Relaxed structures from a DFT study of the CsCl-type IrAl(110) / 7.9 F atoms per nm² / CsCl-type IrAl(110) junction

They can include metastable forms and reference structures, such as a clean host or a free molecule. Learned potentials proposed many of the starting structures, and made any amorphous part.

One of the parted halves (Al24F2Ir24), relaxed in r2SCAN with the first 20 atoms held:
50
Lattice="7.3328 0 0 2.4443 8.6418 0 0 0 35" pbc="T T F"
Ir 3.666 0 6.5
Al 6.111 0.864 6.5
Ir 1.222 1.728 6.5
Al 3.666 2.593 6.5
Ir 6.111 3.457 6.5
Al 1.222 4.321 6.5
Ir 3.666 5.185 6.5
Al 6.111 6.049 6.5
Ir 8.555 6.913 6.5
Al 3.666 7.778 6.5
Ir 0 0 8.617
Al 2.444 0.864 8.617
Ir 4.889 1.728 8.617
Al 7.333 2.593 8.617
Ir 2.444 3.457 8.617
Al 4.889 4.321 8.617
Ir 7.333 5.185 8.617
Al 2.444 6.049 8.617
Ir 4.889 6.913 8.617
Al 7.333 7.778 8.617
Ir 3.665 0.004 10.704
Al 6.1 0.869 10.721
Ir 1.206 1.717 10.718
Al 3.657 2.59 10.727
Ir 6.109 3.452 10.724
Ir 3.661 5.176 10.717
Al 6.116 6.042 10.746
Ir 8.564 6.912 10.711
Al 3.675 7.76 10.729
Al 1.222 4.31 10.753
Al 2.43 0.834 12.825
Ir 4.884 1.735 12.84
Ir 2.473 3.462 12.839
Ir 7.3 5.143 12.837
Ir 4.855 6.83 12.839
Al 7.298 7.762 12.816
Ir 9.757 8.621 12.767
Al 4.869 4.301 12.885
Al 2.478 6.006 12.929
Al 7.253 2.643 12.969
Ir 1.202 1.715 14.794
Ir 8.507 6.943 14.816
Ir 6.022 8.524 14.826
Ir 6.131 0.918 15.044
Al 1.711 4.42 15.039
Al 6.174 6.036 15.008
Al 3.565 7.811 15.025
Al 3.719 2.375 15.097
F 3.199 3.852 16.055
F 5.6 4.913 16.1

One of the parted halves (Al28F3Ir28), relaxed in r2SCAN with the first 20 atoms held:
59
Lattice="7.3328 0 0 2.4443 8.6418 0 0 0 35" pbc="T T F"
Al 2.043 0.545 25.616
Ir 4.487 1.409 25.616
Al 6.931 2.273 25.616
Ir 2.043 3.137 25.616
Al 4.487 4.002 25.616
Ir 6.931 4.866 25.616
Al 2.043 5.73 25.616
Ir 4.487 6.594 25.616
Al 6.931 7.458 25.616
Ir 9.375 8.322 25.616
Al 5.709 0.545 27.732
Ir 0.82 1.409 27.732
Al 3.265 2.273 27.732
Ir 5.709 3.137 27.732
Al 8.153 4.002 27.732
Ir 3.265 4.866 27.732
Al 5.709 5.73 27.732
Ir 8.153 6.594 27.732
Al 3.265 7.458 27.732
Ir 5.709 8.322 27.732
F 3.275 5.361 15.597
F 7.333 2.951 15.864
F 5.828 5.846 16.512
Al 3.968 6.082 16.908
Al 6.822 7.216 17.143
Al 6.748 2.122 17.169
Ir 4.428 8.546 17.159
Ir 4.328 1.038 17.339
Ir 9.197 8.252 17.324
Al 3.231 2.43 19.067
Al 8.176 4.038 19.102
Al 3.265 7.472 19.235
Al 5.714 0.546 19.345
Ir 0.87 1.48 19.286
Ir 5.747 3.119 19.262
Ir 3.295 4.947 19.257
Al 5.713 5.67 19.326
Ir 8.072 6.544 19.278
Ir 5.686 8.364 19.418
Al 6.923 2.277 21.333
Al 4.471 4 21.324
Al 2.054 5.725 21.332
Al 2.03 0.576 21.4
Ir 4.479 1.4 21.443
Ir 2.042 3.151 21.389
Ir 6.937 4.849 21.418
Ir 4.495 6.623 21.441
Al 6.958 7.435 21.381
Ir 9.391 8.315 21.432
Al 5.706 0.55 23.514
Ir 0.817 1.416 23.512
Al 3.259 2.284 23.507
Ir 5.71 3.143 23.496
Al 8.16 3.997 23.506
Ir 3.265 4.866 23.492
Al 5.712 5.727 23.508
Ir 8.156 6.587 23.508
Al 3.268 7.456 23.528
Ir 5.71 8.324 23.528

One of the parted halves (Al25F2Ir25), relaxed in r2SCAN with the first 20 atoms held:
52
Lattice="7.3328 0 0 2.4443 8.6418 0 0 0 35" pbc="T T F"
Ir 3.666 0 6.5
Al 6.111 0.864 6.5
Ir 1.222 1.728 6.5
Al 3.666 2.593 6.5
Ir 6.111 3.457 6.5
Al 1.222 4.321 6.5
Ir 3.666 5.185 6.5
Al 6.111 6.049 6.5
Ir 8.555 6.913 6.5
Al 3.666 7.778 6.5
Ir 0 0 8.617
Al 2.444 0.864 8.617
Ir 4.889 1.728 8.617
Al 7.333 2.593 8.617
Ir 2.444 3.457 8.617
Al 4.889 4.321 8.617
Ir 7.333 5.185 8.617
Al 2.444 6.049 8.617
Ir 4.889 6.913 8.617
Al 7.333 7.778 8.617
Ir 3.667 0.013 10.705
Al 6.101 0.861 10.719
Ir 1.215 1.71 10.694
Al 3.671 2.599 10.732
Ir 6.105 3.461 10.724
Al 1.235 4.317 10.74
Ir 3.668 5.177 10.729
Al 6.108 6.047 10.741
Ir 8.553 6.908 10.723
Al 3.657 7.759 10.729
Al 2.435 0.86 12.8
Ir 4.895 1.72 12.822
Al 7.358 2.601 12.791
Ir 2.491 3.465 12.834
Ir 7.348 5.188 12.794
Ir 4.849 6.871 12.806
Ir 9.738 8.62 12.788
Al 7.283 7.788 12.866
Al 4.856 4.346 13.015
Al 2.494 5.994 12.992
Ir 1.201 1.677 14.758
Ir 6.31 3.455 14.838
Ir 8.424 6.873 14.872
Ir 5.903 8.531 14.899
Al 6.052 5.96 14.972
Al 3.784 2.505 15.117
Al 1.471 4.35 15.07
Al 3.436 7.806 15.069
Ir 6.049 0.893 15.158
F 2.925 3.804 16.147
Al 7.415 8.103 16.833
F 7.261 7.901 18.455

One of the parted halves (Al27F3Ir27), relaxed in r2SCAN with the first 20 atoms held:
57
Lattice="7.3328 0 0 2.4443 8.6418 0 0 0 35" pbc="T T F"
Al 2.043 0.545 25.616
Ir 4.487 1.409 25.616
Al 6.931 2.273 25.616
Ir 2.043 3.137 25.616
Al 4.487 4.002 25.616
Ir 6.931 4.866 25.616
Al 2.043 5.73 25.616
Ir 4.487 6.594 25.616
Al 6.931 7.458 25.616
Ir 9.375 8.322 25.616
Al 5.709 0.545 27.732
Ir 0.82 1.409 27.732
Al 3.265 2.273 27.732
Ir 5.709 3.137 27.732
Al 8.153 4.002 27.732
Ir 3.265 4.866 27.732
Al 5.709 5.73 27.732
Ir 8.153 6.594 27.732
Al 3.265 7.458 27.732
Ir 5.709 8.322 27.732
F 7.344 2.821 15.878
F 6.321 8.471 15.925
F 5.95 6.004 16.98
Al 6.926 7.481 17.226
Al 6.833 2.113 17.286
Ir 4.439 1.414 17.411
Ir 9.356 8.196 17.445
Al 5.703 5.654 18.831
Al 3.187 2.357 19.197
Al 8.132 4.027 19.209
Al 3.392 7.392 19.196
Al 5.704 0.543 19.315
Ir 0.842 1.429 19.317
Ir 5.694 3.168 19.294
Ir 8.147 6.546 19.32
Ir 3.262 4.888 19.39
Ir 5.714 8.307 19.354
Al 6.915 2.284 21.331
Al 6.943 7.441 21.34
Al 2.043 0.542 21.383
Ir 2.03 3.118 21.429
Al 4.486 4.008 21.361
Ir 6.921 4.865 21.403
Al 2.044 5.732 21.375
Ir 4.508 6.608 21.424
Ir 4.482 1.413 21.463
Ir 9.386 8.326 21.452
Al 5.711 0.546 23.516
Ir 0.819 1.416 23.516
Al 3.26 2.276 23.519
Ir 5.712 3.145 23.512
Al 8.14 4.01 23.495
Ir 3.264 4.864 23.499
Al 5.714 5.726 23.503
Ir 8.151 6.592 23.511
Al 3.277 7.452 23.508
Ir 5.712 8.316 23.517

One of the parted halves (Al24FIr25), relaxed in r2SCAN with the first 20 atoms held:
50
Lattice="7.3328 0 0 2.4443 8.6418 0 0 0 35" pbc="T T F"
Ir 3.666 0 6.5
Al 6.111 0.864 6.5
Ir 1.222 1.728 6.5
Al 3.666 2.593 6.5
Ir 6.111 3.457 6.5
Al 1.222 4.321 6.5
Ir 3.666 5.185 6.5
Al 6.111 6.049 6.5
Ir 8.555 6.913 6.5
Al 3.666 7.778 6.5
Ir 0 0 8.617
Al 2.444 0.864 8.617
Ir 4.889 1.728 8.617
Al 7.333 2.593 8.617
Ir 2.444 3.457 8.617
Al 4.889 4.321 8.617
Ir 7.333 5.185 8.617
Al 2.444 6.049 8.617
Ir 4.889 6.913 8.617
Al 7.333 7.778 8.617
Ir 3.67 0.017 10.709
Al 6.104 0.864 10.716
Ir 1.217 1.705 10.7
Al 3.663 2.604 10.727
Ir 6.101 3.459 10.72
Al 1.232 4.316 10.739
Ir 3.664 5.18 10.729
Al 6.105 6.049 10.742
Ir 8.555 6.909 10.726
Al 3.664 7.757 10.724
Al 2.451 0.853 12.833
Ir 4.905 1.742 12.808
Al 7.365 2.596 12.797
Ir 2.483 3.467 12.832
Ir 7.339 5.179 12.79
Ir 4.842 6.87 12.81
Al 7.288 7.781 12.847
Ir 9.75 8.621 12.783
Al 4.848 4.355 13.012
Al 2.481 5.994 13.004
Ir 1.201 1.699 14.777
Ir 6.293 3.455 14.832
Ir 8.431 6.898 14.844
Ir 5.971 8.547 14.86
Al 6.056 5.981 14.967
Ir 6.024 0.868 15.052
Al 3.793 2.558 15.114
Al 1.458 4.353 15.068
Al 3.468 7.833 15.058
F 2.921 3.859 16.146

One of the parted halves (Al28F4Ir27), relaxed in r2SCAN with the first 20 atoms held:
59
Lattice="7.3328 0 0 2.4443 8.6418 0 0 0 35" pbc="T T F"
Al 2.043 0.545 25.616
Ir 4.487 1.409 25.616
Al 6.931 2.273 25.616
Ir 2.043 3.137 25.616
Al 4.487 4.002 25.616
Ir 6.931 4.866 25.616
Al 2.043 5.73 25.616
Ir 4.487 6.594 25.616
Al 6.931 7.458 25.616
Ir 9.375 8.322 25.616
Al 5.709 0.545 27.732
Ir 0.82 1.409 27.732
Al 3.265 2.273 27.732
Ir 5.709 3.137 27.732
Al 8.153 4.002 27.732
Ir 3.265 4.866 27.732
Al 5.709 5.73 27.732
Ir 8.153 6.594 27.732
Al 3.265 7.458 27.732
Ir 5.709 8.322 27.732
F 2.428 5.011 15.78
F 7.32 2.999 15.91
F 6.231 8.539 15.925
F 5.902 6.013 16.92
Al 6.888 7.484 17.148
Al 2.368 5.803 17.221
Al 6.871 2.18 17.272
Ir 4.478 1.408 17.394
Ir 9.249 8.215 17.406
Al 5.637 5.648 18.764
Al 3.188 2.369 19.175
Al 8.136 3.986 19.242
Al 3.376 7.454 19.175
Al 5.697 0.539 19.339
Ir 0.844 1.433 19.302
Ir 5.69 3.162 19.296
Ir 8.089 6.496 19.287
Ir 5.726 8.292 19.34
Ir 3.24 4.894 19.352
Al 6.924 2.277 21.333
Al 6.925 7.438 21.348
Al 2.044 0.542 21.373
Ir 2.044 3.123 21.44
Al 4.499 4.005 21.369
Ir 6.92 4.861 21.403
Al 2.032 5.732 21.363
Ir 4.494 6.603 21.418
Ir 9.376 8.31 21.429
Ir 4.482 1.415 21.463
Al 5.711 0.543 23.511
Ir 0.815 1.408 23.517
Al 3.26 2.275 23.524
Ir 5.714 3.144 23.515
Al 8.141 4.007 23.493
Ir 3.264 4.867 23.504
Al 5.711 5.731 23.498
Ir 8.152 6.593 23.509
Al 3.277 7.451 23.502
Ir 5.711 8.321 23.52

One of the parted halves (Al25F3Ir25), relaxed in r2SCAN with the first 20 atoms held:
53
Lattice="7.3328 0 0 2.4443 8.6418 0 0 0 35" pbc="T T F"
Ir 3.666 0 6.5
Al 6.111 0.864 6.5
Ir 1.222 1.728 6.5
Al 3.666 2.593 6.5
Ir 6.111 3.457 6.5
Al 1.222 4.321 6.5
Ir 3.666 5.185 6.5
Al 6.111 6.049 6.5
Ir 8.555 6.913 6.5
Al 3.666 7.778 6.5
Ir 0 0 8.617
Al 2.444 0.864 8.617
Ir 4.889 1.728 8.617
Al 7.333 2.593 8.617
Ir 2.444 3.457 8.617
Al 4.889 4.321 8.617
Ir 7.333 5.185 8.617
Al 2.444 6.049 8.617
Ir 4.889 6.913 8.617
Al 7.333 7.778 8.617
Ir 3.67 0.01 10.691
Al 6.109 0.859 10.723
Ir 1.212 1.716 10.688
Al 3.674 2.606 10.729
Ir 6.106 3.462 10.722
Ir 3.669 5.182 10.737
Ir 8.558 6.909 10.723
Al 3.657 7.76 10.733
Al 1.228 4.323 10.751
Al 6.107 6.047 10.75
Al 2.434 0.865 12.739
Ir 4.911 1.736 12.8
Al 7.365 2.592 12.806
Ir 2.489 3.465 12.842
Ir 7.338 5.193 12.797
Ir 4.851 6.896 12.838
Al 7.285 7.794 12.844
Ir 9.742 8.611 12.804
Al 4.87 4.359 13.014
Al 2.48 5.997 12.994
Ir 3.523 0.066 14.823
Ir 1.276 1.61 14.755
Ir 6.354 3.484 14.846
Ir 8.33 6.855 14.868
Al 3.905 2.618 15.122
Al 1.478 4.337 15.069
Al 5.849 6.005 15.078
Al 3.422 7.64 15.14
Ir 6.121 0.899 15.151
F 4.358 6.383 16.14
F 2.917 3.801 16.15
Al 7.422 8.163 16.804
F 7.17 7.999 18.418

One of the parted halves (Al27F2Ir27), relaxed in r2SCAN with the first 20 atoms held:
56
Lattice="7.3328 0 0 2.4443 8.6418 0 0 0 35" pbc="T T F"
Al 2.043 0.545 25.616
Ir 4.487 1.409 25.616
Al 6.931 2.273 25.616
Ir 2.043 3.137 25.616
Al 4.487 4.002 25.616
Ir 6.931 4.866 25.616
Al 2.043 5.73 25.616
Ir 4.487 6.594 25.616
Al 6.931 7.458 25.616
Ir 9.375 8.322 25.616
Al 5.709 0.545 27.732
Ir 0.82 1.409 27.732
Al 3.265 2.273 27.732
Ir 5.709 3.137 27.732
Al 8.153 4.002 27.732
Ir 3.265 4.866 27.732
Al 5.709 5.73 27.732
Ir 8.153 6.594 27.732
Al 3.265 7.458 27.732
Ir 5.709 8.322 27.732
F 7.38 2.866 15.875
F 6.484 6.868 15.875
Al 6.81 2.136 17.245
Al 7.054 7.599 17.245
Ir 4.39 1.471 17.432
Ir 9.473 8.263 17.431
Al 3.148 2.36 19.226
Al 8.143 4.028 19.163
Al 5.721 5.704 19.164
Al 3.383 7.373 19.225
Al 5.709 0.546 19.291
Ir 0.824 1.427 19.303
Ir 5.712 3.183 19.301
Ir 8.15 6.55 19.301
Ir 5.707 8.306 19.303
Ir 3.265 4.866 19.391
Al 6.918 2.274 21.331
Al 6.945 7.458 21.33
Al 2.043 0.545 21.366
Ir 4.478 1.413 21.445
Ir 2.018 3.118 21.431
Al 4.479 4.004 21.372
Ir 6.931 4.866 21.407
Al 2.051 5.729 21.371
Ir 4.512 6.613 21.431
Ir 9.385 8.319 21.445
Al 5.709 0.545 23.513
Ir 0.818 1.412 23.513
Al 3.259 2.274 23.518
Ir 5.713 3.144 23.506
Al 8.146 4.004 23.511
Ir 3.265 4.866 23.498
Al 5.716 5.727 23.511
Ir 8.149 6.588 23.506
Al 3.27 7.457 23.518
Ir 5.712 8.319 23.513
